Relaxed structures: Mn3Ti on amorphous ZrO2

The learned potential PET-MAD made the oxide and the electrode by melting and quenching. DFT then relaxed the atoms toward forces of 0.1 eV/Å.

A periodic stack of oxide and electrode (Mn68O84Ti22Zr42), relaxed in r2SCAN:
216
Lattice="10.5 0 0 0 10.5 0 0 0 24.272" pbc="T T T"
O 6.738 5.205 0.034
Zr 3.394 2.226 0.199
Zr 1.037 6.021 0.374
Zr 9.446 9.286 0.739
Zr 10.143 2.247 0.831
O 8.177 7.507 0.88
O 3.37 0.113 1.02
Zr 6.796 0.99 1.107
O 0.613 4.181 1.063
O 0.322 0.333 1.33
O 5.231 2.562 1.282
O 0.335 7.73 1.31
O 5.026 7.94 1.405
O 7.995 2.7 1.479
O 7.665 9.759 1.77
Zr 6.762 4.3 1.926
O 4.844 5.352 1.864
O 2.611 2.464 2.09
O 2.163 5.949 2.228
Zr 6.96 7.867 2.402
Zr 2.054 0.038 2.606
O 2.778 8.56 2.767
O 10.422 2.576 2.93
O 7.549 5.857 2.889
O 5.846 0.837 3.044
Zr 3.964 6.886 3.038
Zr 1.331 4.103 3.099
Zr 4.365 2.462 3.393
Zr 1.044 7.478 3.384
O 10.451 5.707 3.453
O 0.508 9.46 3.463
O 6.1 3.631 3.744
O 8.369 8.153 3.832
O 8.486 0.685 4.002
O 5.546 7.622 4.026
O 3.046 0.936 4.134
O 3.208 4.062 4.086
Zr 8.854 6.282 4.63
Zr 9.548 2.303 4.773
O 2.671 6.743 4.784
Zr 6.56 0.65 4.931
Zr 9.518 9.584 4.908
O 0.816 3.797 5.194
O 8.732 4.242 5.176
O 0.024 7.668 5.267
O 0.106 0.799 5.485
O 5.106 2.105 5.504
O 5.044 9.941 5.687
Zr 6.66 4.034 5.827
O 6.981 6.165 5.774
O 7.67 2.083 5.924
O 7.589 9.566 5.915
Zr 2.632 4.639 6.055
Zr 6.075 8.087 6.073
Zr 3.571 0.757 6.32
O 4.736 4.72 6.481
O 1.966 9.889 6.55
O 2.917 2.769 6.832
Ti 10.043 4.505 6.774
Zr 2.172 7.871 6.754
O 1.113 5.923 6.891
Mn 9.874 7.034 7.085
O 4.34 7.595 7.055
Ti 0.241 0.371 7.363
Mn 7.859 6.453 7.551
Ti 8.504 9.1 7.662
Mn 7.842 1.932 7.783
Ti 4.802 3.066 7.884
Ti 5.228 5.906 8.05
Mn 9.657 2.596 8.546
Mn 7.4 3.901 8.527
Ti 1.915 2.979 8.586
Mn 2.326 10.343 8.563
Ti 1.007 5.94 8.885
Ti 4.321 8.538 8.868
Mn 9.232 5.126 9.049
Ti 6.211 0.082 9.2
Mn 8.69 0.281 9.234
Mn 4.011 0.965 9.166
Mn 0.367 8.8 9.178
Mn 6.909 8.212 9.35
Mn 2.338 7.678 9.428
Mn 3.502 5.338 9.563
Mn 0.424 0.903 9.718
Mn 7.381 6.088 9.828
Mn 9.308 7.65 9.761
Mn 6.272 2.376 9.912
Mn 5.795 4.539 10.149
Mn 10.422 3.495 10.313
Mn 4.009 3.229 10.38
Mn 2.38 1.815 10.524
Mn 5.335 6.885 10.643
Ti 2.468 9.772 10.896
Mn 7.995 9.484 11.019
Ti 8.538 1.891 11.233
Mn 8.009 4.218 11.168
Mn 9.663 5.871 11.221
Mn 10.201 9.877 11.197
Mn 4.609 1.084 11.42
Ti 1.764 4.593 11.399
Mn 3.412 7.244 11.395
Mn 5.372 8.992 11.488
Ti 0.987 7.572 11.669
Mn 6.609 0.555 11.82
Mn 7.454 7.386 11.809
Mn 4.206 5.085 11.859
Ti 0.734 1.713 12.144
Mn 5.825 3.004 12.185
Mn 6.524 5.431 12.311
Mn 9.88 3.878 12.644
Mn 3.254 2.954 12.679
Mn 9.426 8.054 12.767
Mn 3.046 0.55 12.865
Mn 8.948 0.16 13.025
Mn 3.103 8.755 13.123
Mn 8.629 5.736 13.293
Mn 7.057 9.268 13.316
Mn 0.929 9.92 13.287
Mn 0.524 5.94 13.411
Ti 5.19 7.247 13.508
Mn 2.734 6.192 13.563
Mn 7.626 3.616 13.679
Mn 5.085 10.094 13.809
Mn 6.822 1.577 13.878
Mn 1.239 3.713 13.899
Mn 4.918 4.473 13.864
Mn 9.763 1.781 14.129
Mn 4.529 1.816 14.253
Mn 1.3 8.024 14.374
Mn 1.889 1.669 14.476
Mn 7.687 7.6 14.556
Mn 9.513 9.343 14.739
Mn 6.747 5.721 14.927
Mn 3.165 3.749 15.06
Mn 9.92 4.394 15.07
Mn 3.206 10.197 15.229
Mn 3.407 7.972 15.297
Mn 7.46 10.331 15.328
Ti 9.763 6.887 15.426
Mn 8.257 2.344 15.609
Ti 1.817 5.641 15.842
Mn 4.374 5.96 15.833
Ti 5.672 3.512 15.956
Ti 0.8 10.363 16.028
Mn 5.603 0.795 16.088
Mn 8.114 4.482 16.111
Ti 5.677 8.704 16.187
Mn 2.898 1.982 16.366
Ti 0.424 2.716 16.389
Mn 8.928 0.674 16.657
Ti 8.505 8.599 16.987
O 6.065 2.287 17.441
O 4.885 4.801 17.507
O 9.738 7.135 17.463
O 5.285 10.128 17.686
Zr 6.549 6.075 17.811
O 1.502 6.244 17.83
O 6.823 8.165 17.845
O 1.046 9.905 17.901
Zr 3.241 10.018 17.878
O 8.281 4.919 17.987
Zr 10.283 5.126 18.08
O 3.368 1.619 18.285
O 10.377 3.032 18.401
O 8.509 0.932 18.464
Zr 7.94 2.835 18.547
Zr 3.466 6.24 18.46
Zr 0.669 8.139 18.684
O 2.794 8.224 18.823
Zr 4.772 3.031 18.878
Zr 6.977 10.137 18.953
O 9.01 8.964 19.115
Zr 1.661 2.403 19.268
O 2.983 4.162 19.336
O 5.297 6.707 19.356
O 6.447 4.184 19.466
O 6.137 1.533 19.759
O 10.363 5.506 20.077
O 2.048 0.721 20.274
O 5.49 9.565 20.418
O 8.571 3.016 20.716
O 3.112 6.411 20.75
O 0.581 8.255 20.758
O 4.535 2.936 21.033
Zr 9.124 9.081 21.138
O 7.659 0.044 21.164
O 1.356 3.241 21.213
Zr 5.434 7.637 21.153
O 7.508 7.752 21.347
Zr 6.552 3.977 21.456
Zr 3.05 4.484 21.522
Zr 5.437 0.826 21.601
O 10.176 0.35 21.736
Zr 10.07 4.629 21.842
O 8.028 5.233 21.902
O 5.139 5.394 21.967
Zr 2.097 7.651 22.028
O 3.892 8.655 22.083
Zr 1.648 0.666 22.236
Zr 8.65 1.59 22.203
O 1.462 5.609 22.53
O 6.657 2.217 22.579
O 3.691 1.054 22.714
O 1.796 9.39 23.138
O 9.657 3.05 23.205
O 9.232 8.585 23.15
Zr 7.91 6.812 23.265
O 5.781 7.489 23.282
O 9.789 5.937 23.516
O 3.567 4.124 23.619
O 5.757 10.425 23.846
O 1.465 1.934 23.857
O 2.978 7.045 23.99
Zr 4.787 5.845 24.128
Zr 4.168 9.119 24.133
O 8.677 0.753 24.198

A periodic stack of oxide and electrode (Mn68O84Ti22Zr42), relaxed in r2SCAN:
216
Lattice="10.5 0 0 0 10.5 0 0 0 25.0627" pbc="T T T"
O 8.329 10.039 -0.003
Zr 7.176 1.301 0.06
Zr 2.189 3.604 0.177
Zr 7.037 5.976 0.371
Zr 9.42 3.467 0.615
O 2.661 1.595 0.76
O 0.603 4.836 1.025
O 3.257 6.962 0.951
O 5.267 1.543 1.23
Zr 2.092 8.773 1.336
O 0.238 7.333 1.429
O 7.735 2.707 1.54
Zr 9.161 8.839 1.462
O 0.12 2.308 1.643
O 8.568 5.143 1.589
O 3.283 3.839 2.009
O 5.907 5.262 1.987
O 0.472 9.84 2.043
O 3.374 10.085 2.36
O 8.534 0.053 2.505
Zr 3.686 1.797 2.527
O 7.915 7.703 2.549
Zr 3.62 5.788 2.788
Zr 10.384 5.804 2.862
Zr 10.421 1.031 3.122
Zr 7.244 4.22 3.057
O 2.519 7.838 3.264
O 6.004 9.55 3.534
O 1.788 1.664 3.738
O 6.064 2.608 3.674
O 1.683 5.468 3.748
O 4.882 7.077 3.787
Zr 7.195 0.695 3.869
O 9.138 4.638 3.997
Zr 4.06 9.123 4.018
O 10.236 7.43 4.059
O 8.868 1.948 4.189
Zr 7.072 7.904 4.373
O 4.135 0.908 4.555
O 4.105 4.472 4.606
O 6.909 5.635 4.741
Zr 1.419 7.505 5.092
O 8.02 9.655 5.074
O 0.056 0.219 5.394
O 2.545 9.366 5.409
Zr 5.118 2.583 5.53
Zr 2.079 0.917 5.681
O 6.843 1.403 5.873
Zr 4.987 5.951 5.865
O 5.521 8.078 5.893
Zr 2.005 4.374 5.963
Zr 8.722 5.342 5.982
O 2.901 6.388 5.956
O 0.304 5.676 6.103
O 8.361 7.359 6.131
Zr 9.234 1.817 6.28
O 3.209 2.645 6.317
O 0.643 2.634 6.378
Zr 9.345 9.173 6.626
O 5.584 4.112 6.793
O 0.64 8.205 6.939
O 8.348 3.643 7.146
Ti 6.794 0.587 7.647
O 2.075 0.652 7.749
Ti 5.79 8.289 7.797
Mn 3.038 6.029 7.89
Ti 3.939 3.45 8.111
Ti 0.327 6.307 8.072
Mn 7.918 6.996 8.053
Ti 6.771 4.62 8.327
Ti 1.884 9.265 8.292
Ti 0.769 2.18 8.508
Mn 8.178 2.271 8.686
Mn 9.176 0.257 8.905
Mn 9.216 4.512 8.87
Mn 3.883 7.653 8.995
Mn 4.556 10.121 9.113
Mn 5.249 1.796 9.159
Mn 7.85 8.891 9.181
Mn 1.852 4.21 9.3
Mn 2.692 1.172 9.664
Mn 4.24 5.276 9.663
Mn 1.945 6.689 9.754
Mn 8.516 6.297 10.016
Mn 6.139 6.634 10.046
Ti 10.226 8.277 10.139
Ti 6.948 0.757 10.411
Mn 5.988 3.542 10.402
Mn 0.59 0.237 10.469
Mn 5.347 8.839 10.52
Mn 9.555 2.128 10.607
Mn 2.494 9.152 10.568
Mn 3.61 2.908 10.768
Mn 8.064 3.83 10.756
Ti 10.48 5.069 10.928
Mn 3.824 6.986 11.192
Mn 4.423 0.505 11.277
Mn 1.183 2.738 11.371
Mn 2.624 4.892 11.412
Mn 7.579 8.32 11.392
Mn 8.954 10.103 11.447
Mn 5.03 4.808 12.033
Mn 7.558 5.842 12.028
Mn 1.633 7.142 12.009
Ti 2.28 0.707 12.362
Mn 5.388 2.133 12.363
Mn 5.735 7.197 12.417
Mn 9.448 7.617 12.477
Mn 3.796 8.868 12.51
Mn 8.016 1.593 12.571
Mn 0.538 9.14 12.62
Mn 10.258 1.015 12.657
Mn 7.082 3.73 12.849
Ti 6.337 9.938 12.803
Mn 9.559 3.355 12.881
Mn 1.103 4.762 13.063
Mn 3.304 3.312 13.152
Mn 9.052 5.797 13.733
Ti 3.66 6.049 13.707
Mn 8.641 9.879 13.814
Mn 7.395 7.67 14.015
Mn 0.897 6.76 14.123
Mn 2.348 8.73 14.078
Mn 6.262 5.584 14.222
Ti 4.323 0.526 14.25
Ti 1.225 2.317 14.281
Mn 4.852 8.24 14.353
Mn 6.783 1.509 14.455
Mn 5.101 3.549 14.464
Mn 0.24 10.364 14.64
Mn 9.127 1.879 14.771
Mn 7.804 3.735 14.889
Mn 10.212 4.337 14.925
Mn 2.15 4.608 15.103
Mn 9.66 8.046 15.096
Mn 6.393 9.597 15.439
Mn 2.38 0.096 15.658
Mn 8.269 5.939 15.818
Mn 2.869 7.024 15.832
Mn 0.97 8.612 16.05
Ti 3.486 2.273 16.154
Ti 5.738 7.017 16.218
Mn 3.754 9.008 16.218
Ti 8.466 0.066 16.391
Mn 0.718 1.284 16.394
Mn 7.804 8.089 16.427
Ti 0.36 6.078 16.461
Mn 1.331 3.381 16.649
Ti 4.04 4.906 16.587
Mn 5.053 0.349 16.659
Mn 6.671 4.759 16.651
Ti 6.335 2.359 16.767
Ti 9.363 3.526 17.042
O 0.59 4.66 17.84
O 8.263 9.21 17.905
O 4.308 9.595 17.952
O 6.22 3.577 18.383
Zr 10.322 8.769 18.396
O 3.804 5.065 18.541
Zr 3.046 7.066 18.619
Zr 6.262 9.312 18.838
O 9.115 3.543 18.999
O 1.828 8.696 19.248
O 10.112 0.079 19.255
Zr 4.213 3.312 19.357
O 9.867 6.945 19.405
Zr 2.915 10.431 19.361
O 4.764 7.572 19.561
Zr 0.053 5.005 19.715
O 2.693 1.945 19.832
O 7.153 0.395 19.922
O 1.88 6.023 20.048
Zr 7.401 3.737 20.11
O 7.252 7.974 20.203
O 4.699 10.228 20.309
O 5.621 2.61 20.847
Zr 9.02 0.417 20.868
O 6.146 5.076 21.024
O 8.902 5.016 21.115
Zr 5.7 7.071 21.307
Zr 8.906 7.184 21.264
O 8.158 2.413 21.438
O 0.832 3.998 21.376
O 1.959 10.403 21.365
O 3.42 3.859 21.461
Zr 5.849 0.71 21.638
O 9.762 9.056 21.561
O 10.487 1.516 21.793
Zr 2.026 2 21.818
Zr 2.339 5.574 22.003
O 2.731 7.652 22.295
O 0.229 6.812 22.38
Zr 1.15 8.835 22.412
O 7.509 10.268 22.392
Zr 9.672 3.309 22.54
O 3.789 1.2 22.6
O 7.431 7.125 22.598
O 5.27 8.565 22.668
Zr 5.224 3.858 22.792
O 4.401 5.927 22.752
O 6.027 1.976 23.516
O 1.103 2.807 23.695
Zr 7.128 8.819 23.84
O 9.513 4.803 23.994
O 1.942 5.517 24.013
O 6.557 4.676 24.091
Zr 3.995 7.597 24.078
O 8.768 2.269 24.18
O 3.874 3.402 24.216
O 0.886 8.494 24.391
Zr 4.164 0.911 24.574
Zr 0.159 6.425 24.564
O 5.845 10.237 24.619
O 3.259 9.44 24.718
O 8.584 7.444 24.921
O 5.832 7.503 24.98

A periodic stack of oxide and electrode (Mn68O84Ti22Zr42), relaxed in r2SCAN:
216
Lattice="10.5 0 0 0 10.5 0 0 0 24.9535" pbc="T T T"
O 3.066 2.673 0.112
Zr 4.233 4.495 0.285
O 5.917 5.68 0.262
Zr 7.651 2.505 0.411
O 9.406 3.841 0.357
Zr 7.957 9.878 0.385
O 1.899 8.696 0.482
O 5.602 2.824 0.751
O 1.062 1.195 0.892
O 2.934 5.927 0.928
O 9.857 9.296 1.059
O 6.32 0.444 1.249
O 8.86 1.128 1.293
O 3.614 0.339 1.412
O 8.299 6.184 1.423
Zr 6.246 7.287 1.497
O 1.222 3.77 1.785
O 0.385 6.344 1.853
O 4.802 8.617 1.906
Zr 2.67 2.192 2.198
O 7.634 3.596 2.289
O 7.604 8.663 2.324
Zr 2.523 9.187 2.333
O 3.959 4.031 2.402
Zr 9.564 4.526 2.535
Zr 10.198 0.675 2.742
Zr 9.496 7.771 2.668
Zr 2.23 5.409 2.907
Zr 5.442 10.302 3.001
O 1.812 0.595 3.18
Zr 5.88 3.114 3.201
O 2.58 7.4 3.23
O 5.975 6.483 3.298
O 4.36 1.589 3.408
O 0.512 9.046 3.362
O 10.005 2.591 3.455
O 8.777 6.021 3.809
O 6.753 1.368 3.856
O 3.719 9.594 4.135
O 0.519 4.924 4.217
O 9.117 0.042 4.284
O 2.38 2.885 4.309
O 6.394 9.376 4.603
O 3.272 5.601 4.726
Zr 6.886 7.403 4.743
O 9.009 8.09 4.913
O 5.76 3.954 4.956
Zr 2.824 0.796 5.076
Zr 3.141 7.675 5.266
Zr 0.418 3.096 5.384
Zr 7.482 0.38 5.484
O 0.829 1.085 5.562
O 1.049 7.255 5.718
Zr 10.48 9.485 5.694
Zr 3.77 3.954 5.752
Zr 9.724 6.167 5.778
O 9.046 4.075 5.951
O 2.128 9.531 6.12
O 5.047 7.542 6.193
O 4.061 1.88 6.262
O 7.496 6.278 6.312
O 6.936 2.052 6.647
O 1.987 3.726 6.667
O 9.122 0.303 6.78
Zr 7.022 4.235 6.893
O 4.834 4.601 7.415
Mn 1.651 6.691 7.505
Ti 5.261 1.121 7.576
Mn 5.215 8.995 7.618
Mn 9.53 4.049 7.893
Ti 7.489 7.501 7.94
Ti 2.629 9.223 7.975
Ti 4.203 6.61 8.079
Ti 8.205 1.707 8.199
Mn 9.071 9.782 8.329
Ti 1.309 4.187 8.353
Mn 10.082 7.996 8.401
Mn 9.479 5.975 9.033
Mn 6.906 10.113 9.015
Mn 0.028 1.633 9.211
Ti 4.574 3.867 9.29
Mn 1.44 7.228 9.451
Mn 4.477 0.218 9.569
Mn 2.424 1.105 9.56
Mn 7.528 3.954 9.557
Mn 6.699 5.973 9.706
Mn 5.564 8.433 9.752
Mn 0.891 9.946 9.805
Mn 2.777 5.595 9.907
Mn 9.779 3.539 10.004
Mn 6.106 1.764 10.194
Mn 8.15 8.102 10.165
Mn 9.275 10.171 10.512
Mn 2.107 3.065 10.618
Ti 3.127 8.623 10.626
Mn 8.276 1.677 10.684
Mn 4.638 6.266 10.831
Mn 0.556 5.173 10.921
Mn 10.339 7.631 11.049
Mn 8.516 5.888 11.098
Mn 7.028 10.043 11.291
Mn 4.279 2.196 11.43
Ti 6.226 4.212 11.573
Mn 2.63 0.57 11.668
Ti 0.29 1.598 11.666
Mn 4.879 10.356 11.729
Mn 3.399 4.388 11.822
Mn 6.591 7.239 11.798
Mn 0.721 9.374 11.956
Ti 2.183 6.703 12.391
Ti 8.833 3.544 12.511
Mn 4.661 8.135 12.557
Ti 8.639 8.341 12.72
Mn 8.582 0.688 12.824
Mn 6.54 1.687 12.796
Mn 0.907 4.071 12.823
Mn 10.025 6.062 12.943
Mn 2.39 2.452 13.244
Mn 4.897 5.72 13.183
Mn 2.955 9.198 13.319
Mn 7.727 5.922 13.445
Mn 6.5 9.619 13.403
Mn 4.772 3.28 13.515
Mn 1.484 0.285 13.751
Ti 4.294 0.743 13.976
Mn 10.385 2.05 14.135
Mn 6.93 4.114 14.115
Mn 3 4.794 14.061
Mn 5.995 7.322 14.237
Ti 0.712 8.35 14.269
Mn 9.303 9.992 14.46
Mn 1.034 5.777 14.631
Mn 8.282 2.139 14.705
Mn 9.49 4.366 14.822
Mn 3.352 7.122 14.799
Mn 9.468 7.078 15.063
Mn 6.972 0.237 15.246
Mn 1.25 3.555 15.314
Mn 4.885 9.207 15.283
Mn 5.955 2.352 15.362
Mn 3.688 2.922 15.401
Mn 5.167 5.013 15.39
Mn 7.509 8.407 15.368
Mn 2.006 1.505 15.595
Mn 0.27 0.158 15.913
Ti 7.583 5.951 16.029
Mn 1.636 7.134 16.183
Ti 2.513 9.573 16.278
Mn 4.878 0.717 16.427
Mn 7.443 3.6 16.447
Ti 2.776 4.974 16.648
Ti 9.99 2.307 16.737
Ti 5.067 7.374 16.685
Ti 9.512 8.751 16.828
Ti 10.238 5.307 16.919
Mn 6.806 9.526 17.107
O 1.427 6.266 17.927
Zr 4.945 3.143 18.002
O 2.422 9.724 18.231
O 4.515 1.239 18.27
O 6.954 3.416 18.312
O 3.468 4.508 18.443
O 10.217 2.157 18.597
O 4.525 7.633 18.604
Zr 0.616 0.148 18.675
O 10.199 8.696 18.723
Zr 4.474 9.771 18.717
Zr 7.786 5.092 19.019
O 6.515 9.728 19.076
O 9.795 4.911 19.207
Zr 3.187 6.333 19.258
Zr 0.238 6.806 19.623
O 7.166 7.014 19.715
Zr 8.246 8.948 19.714
O 1.682 1.471 19.978
Zr 0.492 3.247 20.185
O 2.001 7.813 20.406
O 9.429 0.009 20.512
O 1.507 5.219 20.508
O 4.38 2.859 20.645
O 6.59 4.674 20.783
O 4.023 10.265 20.837
O 4.168 5.851 20.938
O 9.474 7.503 20.976
O 9.513 2.846 21.338
Zr 6.092 6.702 21.345
Zr 3.068 1.548 21.449
O 6.928 1.426 21.463
O 7.375 8.975 21.73
O 4.796 8.194 21.922
O 1.833 3.081 22.018
Zr 5.93 3.171 21.962
Zr 8.854 1.119 22.111
Zr 2.743 8.566 22.113
Zr 5.723 10.14 22.149
Zr 2.748 4.936 22.217
O 7.527 6.386 22.697
O 4.714 1.542 22.86
Zr 9.03 7.94 22.889
O 2.244 10.461 22.901
O 4.464 4.297 23.168
O 2.743 6.812 23.155
O 0.716 8.334 23.202
O 9.252 9.895 23.519
O 10.436 1.588 23.565
O 7.304 3.691 23.659
O 7.395 0.977 23.972
O 1.523 4.78 23.956
O 9.81 6.404 24.039
O 5.194 9.775 23.983
Zr 0.678 10.188 24.324
Zr 8.001 5.507 24.489
O 7.546 8.034 24.639
Zr 0.81 3.026 24.718
Zr 1.28 6.779 24.717
Zr 4.753 1.012 24.875

A periodic stack of oxide and electrode (Mn68O84Ti22Zr42), relaxed in r2SCAN:
216
Lattice="10.5 0 0 0 10.5 0 0 0 24.7281" pbc="T T T"
Zr 10.211 7.128 0.032
Zr 6.796 8.524 0.14
Zr 3.054 9.097 0.058
O 5.63 3.741 0.18
Zr 7.339 5.06 0.319
O 1.988 5.627 0.264
O 7.607 10.415 0.251
O 8.225 2.909 0.382
Zr 6.488 1.712 0.455
Zr 4.069 5.421 0.52
O 10.056 1.191 1.143
O 3.723 7.476 1.119
O 8.075 7.03 1.22
O 0.171 3.664 1.438
O 9.887 9.02 1.462
O 2.277 9.993 1.643
O 4.96 1.303 1.785
O 3.231 3.961 1.755
O 0.131 6.515 1.958
O 5.887 8.877 2.026
O 5.42 5.82 2.164
O 7.673 4.358 2.288
Zr 1.418 4.929 2.293
O 7.365 1.476 2.446
Zr 8.993 2.716 2.48
Zr 0.596 0.028 2.579
Zr 3.692 2.258 3.034
Zr 4.586 7.467 3.015
Zr 9.162 7.649 3.023
Zr 6.207 0.014 3.337
O 1.83 1.53 3.434
O 2.663 6.804 3.481
O 9.759 1.255 3.848
Zr 6.382 4.819 3.786
O 9.975 3.878 3.945
O 7.892 9.111 3.943
O 0.104 9.094 3.98
O 4.819 3.567 4.086
O 2.209 4.004 4.145
O 7.771 6.418 4.158
O 4.525 0.716 4.283
O 5.313 8.796 4.519
O 10.25 6.591 4.56
O 5.153 6.209 4.807
Zr 1.475 7.669 4.888
Zr 0.782 2.607 5.006
O 7.556 3.768 5.114
O 7.178 0.738 5.185
Zr 9.085 10.443 5.432
Zr 3.538 4.814 5.51
O 2.544 9.261 5.516
Zr 9.163 5.124 5.556
Zr 6.951 7.809 5.559
O 0.592 0.585 5.925
O 2.36 6.344 6.149
Zr 4.335 9.988 6.074
O 0.501 4.386 6.247
O 8.721 8.604 6.309
Zr 6.753 2.353 6.439
O 5.177 3.984 6.671
O 7.456 6.114 6.819
O 4.971 1.294 6.871
O 5.831 8.732 7.008
Mn 1.39 9.779 7.077
Ti 0.952 5.901 7.5
Mn 0.288 1.423 7.566
Mn 1.646 3.425 7.616
Mn 9.768 8.073 7.808
Ti 4.01 2.816 7.865
Mn 8.797 1.909 8.037
Ti 5.965 5.211 8.006
Ti 8.656 5.982 8.515
Mn 4.977 0.457 8.646
Mn 2.483 10.424 8.597
Mn 9.965 3.551 8.885
Ti 6.16 8.328 8.887
Mn 2.111 7.718 9.008
Mn 7.575 3.826 9.116
Mn 3.217 4.985 9.127
Mn 0.341 9.399 9.174
Ti 8.157 10.438 9.418
Mn 1.866 2.441 9.459
Mn 8.641 8.122 9.641
Mn 1.057 4.966 9.684
Mn 0.014 1.01 9.767
Mn 6.392 2.161 9.756
Mn 4.327 6.798 9.774
Mn 3.872 9.226 9.832
Mn 3.822 1.463 10.156
Mn 4.987 4.2 10.165
Mn 0.222 7.018 10.233
Mn 6.795 6.258 10.347
Mn 8.817 2.273 10.567
Mn 5.842 10.435 10.616
Mn 9.297 4.723 10.833
Mn 1.795 0.407 10.924
Mn 2.385 6.428 11.121
Mn 1.856 8.696 11.057
Mn 0.493 3.005 11.187
Ti 2.872 3.883 11.489
Mn 8.778 6.751 11.507
Mn 5.382 8.187 11.476
Mn 7.379 8.83 11.641
Ti 9.86 9.285 11.628
Ti 7.051 4.093 11.694
Mn 7.56 1.059 11.778
Mn 5.187 2.007 11.799
Mn 4.768 5.864 11.895
Mn 3.884 10.197 12.011
Mn 0.592 5.127 12.187
Mn 3.466 7.825 12.505
Mn 2.574 1.75 12.632
Ti 0.105 1.097 12.661
Mn 6.662 6.234 12.951
Mn 5.811 10.384 13.043
Mn 4.945 3.897 13.137
Ti 9.025 2.953 13.205
Ti 0.779 7.395 13.166
Mn 1.952 9.758 13.309
Mn 2.798 5.472 13.4
Mn 6.617 2.099 13.622
Mn 8.491 8.066 13.624
Ti 9.149 5.698 13.713
Mn 0.971 3.472 13.758
Mn 4.217 1.465 13.995
Ti 5.712 8.241 14.072
Ti 8.205 10.414 14.063
Mn 0.167 9.632 14.339
Mn 7.127 4.24 14.442
Mn 3.009 7.488 14.571
Mn 3.084 3.479 14.685
Mn 4.949 5.571 14.733
Mn 1.758 1.137 14.755
Mn 3.764 9.736 14.776
Mn 0.923 5.569 15.015
Mn 10.081 1.549 15.122
Mn 5.86 0.462 15.352
Mn 9.232 3.928 15.396
Mn 7.243 6.733 15.368
Mn 9.614 7.686 15.409
Mn 5.324 3.006 15.462
Mn 2.905 5.394 15.901
Mn 7.282 8.837 16.11
Ti 7.691 2.13 16.169
Ti 1.54 7.864 16.244
Ti 0.895 3.122 16.397
Mn 6.632 5.026 16.41
Ti 3.457 1.268 16.549
Ti 4.533 7.329 16.485
Ti 9.598 9.821 16.508
Mn 5.318 9.706 16.775
Mn 4.281 4.045 16.948
Ti 9.376 5.734 16.899
O 7.404 2.051 18.16
O 0.511 2.614 18.24
O 7.591 5.484 18.154
O 2.266 7.798 18.237
O 0.038 9.556 18.168
Zr 6.902 7.412 18.26
O 2.684 0.868 18.37
O 4.848 7.6 18.498
O 5.317 10.414 18.551
Zr 7.32 0.062 18.705
O 10.261 5.967 18.746
O 4.654 4.076 18.871
Zr 6.764 3.756 18.961
Zr 0.549 0.769 19.178
Zr 3.454 6.026 19.239
Zr 0.46 7.848 19.253
Zr 3.629 9.565 19.313
O 2.16 4.441 19.396
O 7.95 8.654 19.477
Zr 3.266 2.621 19.553
Zr 0.131 4.139 19.571
O 9.144 0.898 19.879
O 8.572 3.885 20.227
O 1.69 9.637 20.217
O 1.358 2.041 20.616
O 3.888 0.893 20.743
O 4.883 5.985 20.711
O 2.08 6.888 20.685
O 6.23 2.858 20.799
O 6.799 0.028 20.886
O 10.209 8.38 21.096
O 4.388 8.781 21.087
Zr 8.025 1.733 21.478
O 3.409 3.418 21.502
O 0.301 4.757 21.455
O 7.856 6.752 21.477
Zr 8.19 8.809 21.555
Zr 8.748 5.09 22.035
Zr 1.642 8.477 22.046
Zr 5.056 7.069 22.321
Zr 5.056 10.482 22.288
O 8.875 0.07 22.498
Zr 2.305 1.702 22.456
O 9.172 2.928 22.613
Zr 5.238 3.397 22.575
Zr 1.971 5.286 22.683
O 6.403 8.684 22.705
O 2.774 10.129 22.844
O 6.973 4.578 22.904
O 0.619 6.723 22.962
O 6.541 1.6 23.057
O 3.189 7.498 23.138
O 4.082 5.134 23.201
O 4.149 1.773 23.345
O 1.553 3.453 23.463
O 0.587 1.101 23.552
O 8.763 8.308 23.789
O 9.226 5.302 24.132
O 0.906 8.874 24.097
Zr 10.276 2.82 24.291
O 5.929 6.612 24.327
O 4.922 9.722 24.32
Zr 9.671 10.19 24.344
